Relaxed surfaces of ZnAl2SiAs4 (I-42m)

Miller indices refer to the conventional cell with roughly a = 5.7 Å, c = 11.2 Å. A slab's termination, or an adsorbate's site, needn't be the most stable one. Unless it was free, the lattice is the bulk crystal's, which may come from another functional.

A (102) slab with H added as an adsorbate (8 Al, 16 As, 1 H, 4 Si and 4 Zn atoms, net moment 1 μB), relaxed in r2SCAN with the first 16 atoms held:
33
Lattice="5.6465 0 0 0 15.8563 0 0 0 19.9897" pbc="T T F"
As 4.309 7.933 5.458
As 4.191 11.937 5.507
As 4.354 3.903 5.597
As 4.146 15.712 5.582
Zn 3.097 5.952 6.187
Al 3.132 9.839 6.243
Al 3.09 1.977 6.284
Si 3.108 13.766 6.305
Si 5.473 3.94 7.648
Al 5.411 7.848 7.624
Al 5.556 15.801 7.616
Zn 5.509 11.803 7.671
As 1.215 1.995 7.784
As 1.228 5.848 7.762
As 1.303 9.813 7.843
As 1.338 13.805 7.795
As 4.112 3.846 9.635
As 4.028 7.896 9.716
As 4.049 11.762 9.715
As 4.2 15.758 9.672
Al 2.658 5.844 9.795
Si 2.652 9.839 9.828
Zn 2.632 1.816 9.871
Al 2.709 13.827 9.897
Al 0.271 3.594 11.247
Al 0.27 11.815 11.244
Zn 0.207 8.03 11.287
Si 5.594 15.745 11.584
As 1.143 5.795 11.716
As 1.575 9.884 11.915
As 1.34 13.858 11.921
As 1.419 1.689 12.028
H 4.622 15.705 12.711

A (102) slab with H added as an adsorbate (8 Al, 16 As, 1 H, 4 Si and 4 Zn atoms, net moment 1 μB), relaxed in r2SCAN with the first 16 atoms held:
33
Lattice="5.6465 0 0 0 15.8563 0 0 0 19.9897" pbc="T T F"
As 4.309 7.933 5.458
As 4.191 11.937 5.507
As 4.354 3.903 5.597
As 4.146 15.712 5.582
Zn 3.097 5.952 6.187
Al 3.132 9.839 6.243
Al 3.09 1.977 6.284
Si 3.108 13.766 6.305
Si 5.473 3.94 7.648
Al 5.411 7.848 7.624
Al 5.556 15.801 7.616
Zn 5.509 11.803 7.671
As 1.215 1.995 7.784
As 1.228 5.848 7.762
As 1.303 9.813 7.843
As 1.338 13.805 7.795
As 4.114 3.933 9.634
As 4.055 7.892 9.731
As 4.048 11.758 9.718
As 4.173 15.729 9.675
Zn 2.765 1.879 9.752
Si 2.661 9.813 9.838
Al 2.583 5.904 9.854
Al 2.678 13.793 9.894
Al 0.268 11.754 11.248
Al 0.224 4.084 11.277
Zn 0.271 7.824 11.31
As 1.126 1.81 11.611
Si 5.535 15.632 11.577
As 1.553 9.829 11.897
As 1.342 13.822 11.961
As 1.53 5.862 12.067
H 1.842 1.773 12.933

A (102) slab with H added as an adsorbate (8 Al, 16 As, 1 H, 4 Si and 4 Zn atoms, net moment 1 μB), relaxed in r2SCAN with the first 16 atoms held:
33
Lattice="5.6465 0 0 0 15.8563 0 0 0 19.9897" pbc="T T F"
As 4.309 7.933 5.458
As 4.191 11.937 5.507
As 4.354 3.903 5.597
As 4.146 15.712 5.582
Zn 3.097 5.952 6.187
Al 3.132 9.839 6.243
Al 3.09 1.977 6.284
Si 3.108 13.766 6.305
Si 5.473 3.94 7.648
Al 5.411 7.848 7.624
Al 5.556 15.801 7.616
Zn 5.509 11.803 7.671
As 1.215 1.995 7.784
As 1.228 5.848 7.762
As 1.303 9.813 7.843
As 1.338 13.805 7.795
As 4.171 3.882 9.658
As 4.031 7.887 9.726
As 4.045 11.734 9.702
As 4.18 15.782 9.7
Zn 2.659 1.924 9.822
Al 2.655 5.816 9.795
Si 2.642 9.806 9.83
Al 2.746 13.794 9.871
Al 0.275 11.789 11.198
Si 0.31 15.823 11.197
Zn 0.213 7.97 11.32
As 1.124 5.767 11.671
Al 5.469 3.659 11.764
As 1.563 9.883 11.914
As 1.35 13.867 11.904
As 1.407 1.759 11.99
H 4.392 3.692 12.931

A (102) slab with H added as an adsorbate (8 Al, 16 As, 1 H, 4 Si and 4 Zn atoms, net moment 1 μB), relaxed in r2SCAN with the first 16 atoms held:
33
Lattice="5.6465 0 0 0 15.8563 0 0 0 19.9897" pbc="T T F"
As 4.309 7.933 5.458
As 4.191 11.937 5.507
As 4.354 3.903 5.597
As 4.146 15.712 5.582
Zn 3.097 5.952 6.187
Al 3.132 9.839 6.243
Al 3.09 1.977 6.284
Si 3.108 13.766 6.305
Si 5.473 3.94 7.648
Al 5.411 7.848 7.624
Al 5.556 15.801 7.616
Zn 5.509 11.803 7.671
As 1.215 1.995 7.784
As 1.228 5.848 7.762
As 1.303 9.813 7.843
As 1.338 13.805 7.795
As 4.131 3.907 9.644
As 4.03 7.888 9.724
As 4.113 11.759 9.732
As 4.171 15.753 9.702
Zn 2.7 1.897 9.819
Si 2.696 9.862 9.791
Al 2.587 5.86 9.861
Al 2.708 13.756 9.884
Al 0.32 3.831 11.233
Si 0.304 15.791 11.197
Zn 0.229 7.578 11.302
As 1.201 9.821 11.591
Al 5.494 11.916 11.794
As 1.358 13.896 11.936
As 1.386 1.776 11.978
As 1.516 5.72 12.051
H 4.633 11.769 13.117

A (102) slab (8 Al, 16 As, 4 Si and 4 Zn atoms), relaxed in r2SCAN with the first 16 atoms held:
32
Lattice="5.6465 0 0 0 15.8563 0 0 0 19.9897" pbc="T T F"
As 4.309 7.933 5.458
As 4.191 11.937 5.507
As 4.354 3.903 5.597
As 4.146 15.712 5.582
Zn 3.097 5.952 6.187
Al 3.132 9.839 6.243
Al 3.09 1.977 6.284
Si 3.108 13.766 6.305
Si 5.473 3.94 7.648
Al 5.411 7.848 7.624
Al 5.556 15.801 7.616
Zn 5.509 11.803 7.671
As 1.215 1.995 7.784
As 1.228 5.848 7.762
As 1.303 9.813 7.843
As 1.338 13.805 7.795
As 4.124 3.917 9.646
As 4.052 7.883 9.729
As 4.04 11.736 9.706
As 4.163 15.784 9.694
Zn 2.682 1.926 9.819
Si 2.65 9.792 9.841
Al 2.586 5.884 9.866
Al 2.735 13.786 9.873
Al 0.305 3.892 11.248
Al 0.269 11.756 11.205
Si 0.286 15.823 11.185
Zn 0.274 7.782 11.305
As 1.533 9.831 11.892
As 1.325 13.877 11.906
As 1.368 1.795 11.985
As 1.484 5.799 12.033
